Relaxed surfaces of PtIn (P63/mmc)

Miller indices refer to the conventional cell with roughly a = 4.1 Å, c = 5.6 Å. A slab's termination, or an adsorbate's site, needn't be the most stable one. Unless it was free, the lattice is the bulk crystal's, which may come from another functional.

A (10-10) slab with S added as an adsorbate (In12Pt12S), relaxed in r2SCAN with the first 14 atoms held:
25
Lattice="4.1037 5.5763 0 -4.1037 5.5763 0 0 0 23.817" pbc="T T F"
In 0 4.182 6.2
In 0 9.759 6.2
Pt -2.052 5.619 7.116
Pt 2.052 5.619 7.116
Pt -2.052 8.321 7.116
Pt 2.052 8.321 7.116
In 0 1.394 8.301
In 0 6.97 8.301
In -2.052 4.182 9.449
In 2.052 4.182 9.449
Pt 0 0 10.659
Pt 0 2.788 10.659
Pt 0 5.576 10.659
Pt 0 8.364 10.659
In -2.052 6.917 11.889
In 2.052 7.024 11.889
In -0.025 4.182 13.007
In 0.025 9.759 13.008
Pt 2.05 2.843 14.169
Pt 2.05 5.522 14.169
Pt -2.052 2.8 14.347
Pt -2.052 5.564 14.347
In -0.001 1.393 15.133
In -0.001 6.971 15.133
S -2.038 4.182 16.222
